Relaxed structures: F-43m InSb(110) on R-3c InF3(01-12)

4 cells of InSb(110) on 4 of InF3(01-12), with [1-1-2] along [20-2-1]; the film is strained by +1.9% and −4.9% in the plane and +0.9% along its normal. The learned potential PET-MAD placed the film on the substrate, for up to three pairs of terminations. DFT then relaxed up to 6 Å on each side of the interface, with the rest of the substrate held and the rest of the film rigid, and the same atoms of each slab alone.

The interface (120 F, 80 In and 40 Sb atoms), relaxed in r2SCAN+rVV10:
240
Lattice="5.0827 5.7461 0 -10.1654 11.4923 0 0 0 56" pbc="T T F"
F -3.433 5.462 7.324
F 1.65 5.462 7.324
F -8.516 11.208 7.324
F -3.433 11.208 7.324
F -1.533 3.515 8.495
F -6.616 9.261 8.495
F -1.533 9.261 8.495
F -6.616 15.007 8.495
F -0.817 6.422 8.584
F 4.266 6.422 8.584
F -5.899 12.168 8.584
F -0.817 12.168 8.584
In -2.54 5.303 9.047
In 2.543 5.303 9.047
In -7.622 11.05 9.047
In -2.54 11.05 9.047
In -0.031 2.406 9.295
In -5.114 8.152 9.295
In -0.031 8.152 9.295
In -5.114 13.898 9.295
F -3.377 7.158 9.703
F 1.706 7.158 9.703
F -8.46 12.904 9.703
F -3.377 12.904 9.703
F 0.923 4.131 9.774
F -4.16 9.877 9.774
F 0.923 9.878 9.774
F -4.16 15.624 9.774
F -1.833 5.039 11.015
F 3.249 5.039 11.015
F -6.916 10.785 11.015
F -1.833 10.785 11.015
F -0.889 2.148 11.139
F -5.972 7.894 11.139
F -0.889 7.894 11.139
F -5.972 13.641 11.139
F 1.653 2.967 12.377
F -4.21 5.84 12.373
F 0.872 5.84 12.373
F -3.43 8.713 12.377
F 1.653 8.713 12.377
F -9.293 11.586 12.373
F -4.211 11.586 12.373
F -3.43 14.459 12.377
In 0 1.875 12.978
In -2.541 4.748 12.978
In 2.541 4.749 12.978
In -5.083 7.622 12.978
In 0 7.622 12.978
In -7.624 10.495 12.978
In -2.541 10.495 12.978
In -5.083 13.368 12.978
F -0.868 3.668 13.578
F -1.673 6.541 13.578
F 3.409 6.541 13.578
F -5.951 9.414 13.578
F -0.868 9.414 13.578
F -6.756 12.287 13.578
F -1.673 12.287 13.578
F -5.951 15.16 13.578
F 0.805 1.563 14.87
F -3.347 4.436 14.87
F 1.736 4.436 14.87
F -4.277 7.309 14.87
F 0.806 7.309 14.87
F -8.43 10.182 14.87
F -3.347 10.182 14.87
F -4.277 13.055 14.87
F -1.673 2.33 16.163
F -0.868 5.204 16.163
F 4.215 5.204 16.163
F -6.756 8.077 16.163
F -1.673 8.077 16.163
F -5.951 10.95 16.163
F -0.868 10.95 16.163
F -6.756 13.823 16.163
In 0 1.25 16.763
In -2.541 4.123 16.763
In 2.541 4.123 16.763
In -5.083 6.996 16.763
In 0 6.996 16.763
In -7.624 9.87 16.763
In -2.541 9.87 16.763
In -5.083 12.743 16.763
F 0.868 3.043 17.362
F -3.409 5.916 17.362
F 1.673 5.916 17.362
F -4.215 8.789 17.362
F 0.868 8.789 17.362
F -8.492 11.662 17.362
F -3.409 11.662 17.362
F -4.215 14.535 17.362
F -0.805 0.938 18.655
F -1.736 3.811 18.655
F 3.347 3.811 18.655
F -5.888 6.684 18.655
F -0.806 6.684 18.655
F -6.819 9.557 18.655
F -1.736 9.557 18.655
F -5.888 12.43 18.655
F 0.868 4.579 19.947
F -3.409 7.452 19.947
F 1.673 7.452 19.947
F -4.215 10.325 19.947
F 0.868 10.325 19.947
F -8.492 13.198 19.947
F -3.409 13.198 19.947
F -4.215 16.071 19.947
In 0.001 0.622 20.528
In -2.535 3.498 20.506
In 2.546 3.494 20.55
In -7.623 9.245 20.513
In -2.544 9.242 20.542
In -5.084 6.369 20.552
In 0.008 6.37 20.563
In -5.076 12.116 20.565
F -1.66 5.284 21.128
F 3.408 5.29 21.14
F -0.874 8.163 21.127
F -6.746 11.024 21.123
F -1.684 11.034 21.13
F -5.935 13.918 21.11
F -0.885 2.399 21.171
F -5.975 8.149 21.151
F 1.763 3.168 22.435
F -3.343 8.848 22.426
F 1.844 9.061 22.418
F -9.439 11.725 22.419
F -3.342 14.739 22.392
F -4.424 6.093 22.503
F 0.803 6.23 22.48
F -4.311 11.827 22.487
F -0.935 9.657 23.705
F -6.778 12.569 23.681
F -0.583 4.29 23.828
F 3.244 6.864 23.771
F -5.843 9.767 23.837
F -6.021 15.319 23.837
F -1.721 12.637 23.909
F -1.515 6.9 23.988
In -2.213 3.125 24.194
In 4.914 5.674 24.259
In -2.612 8.591 24.345
In -7.582 8.797 24.254
In 2.379 2.739 24.384
In -0.095 11.413 24.402
In 0.331 6.07 24.508
In -4.996 11.649 24.453
F 0.466 1.888 24.593
F -3.234 4.896 24.736
F 1.932 4.749 24.826
F 1.04 8.04 24.817
F -3.252 10.445 24.927
F -8.494 10.588 24.871
F -4.203 13.617 24.851
F -4.351 7.576 24.965
F -1.693 3.106 26.208
F 4.405 5.578 26.259
F -7.038 8.481 26.303
F -2.3 8.208 26.416
Sb -0.125 10.798 27.234
In -5.455 11.953 27.17
Sb -7.674 13.631 27.247
Sb 0.836 6.271 27.395
In -3.899 7.459 27.666
In 1.839 8.838 27.673
In 3.164 4.764 27.778
Sb -6.078 9.307 27.926
In 0.956 1.886 29.644
In -1.594 10.599 29.682
Sb -4.004 12.055 29.655
Sb -1.411 3.447 29.783
In -3.025 14.648 29.848
Sb -5.124 16.533 29.83
In -0.451 6.035 29.852
Sb -2.45 7.952 29.961
In 3.421 4.703 32.098
Sb 1.175 6.418 32.098
In -4.203 7.576 32.098
In 2.151 9.013 32.098
Sb -6.449 9.291 32.098
Sb -0.096 10.728 32.098
In -5.473 11.886 32.098
Sb -7.72 13.601 32.098
In 0.88 1.83 34.428
Sb -1.367 3.545 34.428
In -0.391 6.14 34.428
Sb -2.638 7.855 34.428
In -1.661 10.449 34.428
Sb -3.908 12.164 34.428
In -2.932 14.759 34.428
Sb -5.179 16.474 34.428
In 3.421 4.703 36.757
Sb 1.175 6.418 36.757
In -4.203 7.576 36.757
In 2.151 9.013 36.757
Sb -6.449 9.291 36.757
Sb -0.096 10.728 36.757
In -5.473 11.886 36.757
Sb -7.72 13.601 36.757
In 0.88 1.83 39.087
Sb -1.367 3.545 39.087
In -0.391 6.14 39.087
Sb -2.638 7.855 39.087
In -1.661 10.449 39.087
Sb -3.908 12.164 39.087
In -2.932 14.759 39.087
Sb -5.179 16.474 39.087
In 3.421 4.703 41.416
Sb 1.175 6.418 41.416
In -4.203 7.576 41.416
In 2.151 9.013 41.416
Sb -6.449 9.291 41.416
Sb -0.096 10.728 41.416
In -5.473 11.886 41.416
Sb -7.72 13.601 41.416
In 0.88 1.83 43.746
Sb -1.367 3.545 43.746
In -0.391 6.14 43.746
Sb -2.638 7.855 43.746
In -1.661 10.449 43.746
Sb -3.908 12.164 43.746
In -2.932 14.759 43.746
Sb -5.179 16.474 43.746
Sb 1.221 6.423 46.036
Sb -6.403 9.296 46.036
Sb -0.05 10.733 46.036
Sb -7.674 13.606 46.036
In -2.871 3.276 46.143
In 3.482 4.712 46.143
In -4.142 7.585 46.143
In -5.412 11.895 46.143
In 0.413 1.706 47.838
In -0.858 6.016 47.838
In -2.128 10.326 47.838
In -3.399 14.635 47.838
Sb -1.57 3.473 48.677
Sb -2.841 7.782 48.677
Sb -4.112 12.092 48.677
Sb -5.382 16.402 48.677

The strained slab of F-43m InSb(110) alone (40 In and 40 Sb atoms), relaxed in r2SCAN+rVV10:
80
Lattice="5.0827 5.7461 0 -10.1654 11.4923 0 0 0 34.56" pbc="T T F"
Sb 1.083 6.463 6.509
Sb -6.541 9.336 6.509
Sb -0.187 10.772 6.509
Sb -7.812 13.646 6.509
In 3.082 4.698 7.352
In -4.542 7.571 7.352
In 1.812 9.007 7.352
In -5.812 11.88 7.352
In 1.071 1.97 9.042
In -0.2 6.279 9.042
In -7.824 9.152 9.042
In -1.471 10.589 9.042
Sb -1.197 3.676 9.172
Sb -2.468 7.986 9.172
Sb -3.739 12.295 9.172
Sb -5.009 16.605 9.172
In -2.824 3.403 11.456
In 3.53 4.84 11.456
Sb 1.283 6.555 11.457
In -4.094 7.713 11.456
Sb -6.341 9.428 11.457
Sb 0.012 10.865 11.457
In -5.365 12.022 11.456
Sb -7.612 13.738 11.457
In 0.988 1.967 13.786
Sb -1.258 3.682 13.786
In -0.282 6.276 13.786
Sb -2.529 7.992 13.786
In -7.906 9.149 13.786
In -1.553 10.586 13.786
Sb -3.8 12.301 13.786
Sb -5.071 16.611 13.786
In -2.824 3.403 16.116
In 3.53 4.84 16.116
Sb 1.283 6.555 16.116
In -4.094 7.713 16.116
Sb -6.341 9.428 16.116
Sb 0.012 10.865 16.116
In -5.365 12.022 16.116
Sb -7.612 13.738 16.116
In 0.988 1.967 18.445
Sb -1.258 3.682 18.445
In -0.282 6.276 18.445
Sb -2.529 7.992 18.445
In -7.906 9.149 18.445
In -1.553 10.586 18.445
Sb -3.8 12.301 18.445
Sb -5.071 16.611 18.445
In -2.824 3.403 20.775
In 3.53 4.84 20.775
Sb 1.283 6.555 20.775
In -4.094 7.713 20.775
Sb -6.341 9.428 20.775
Sb 0.012 10.865 20.775
In -5.365 12.022 20.775
Sb -7.612 13.738 20.775
In 0.988 1.967 23.104
Sb -1.258 3.682 23.105
In -0.282 6.276 23.104
Sb -2.529 7.992 23.105
In -7.906 9.149 23.104
In -1.553 10.586 23.104
Sb -3.8 12.301 23.105
Sb -5.071 16.611 23.105
Sb 1.329 6.56 25.395
Sb -6.295 9.433 25.395
Sb 0.059 10.87 25.395
Sb -7.565 13.743 25.395
In -2.763 3.412 25.501
In 3.591 4.849 25.501
In -4.034 7.722 25.501
In -5.304 12.032 25.501
In 0.521 1.843 27.197
In -0.749 6.153 27.197
In -2.02 10.462 27.197
In -3.291 14.772 27.197
Sb -1.462 3.61 28.036
Sb -2.732 7.919 28.036
Sb -4.003 12.229 28.036
Sb -5.274 16.538 28.036
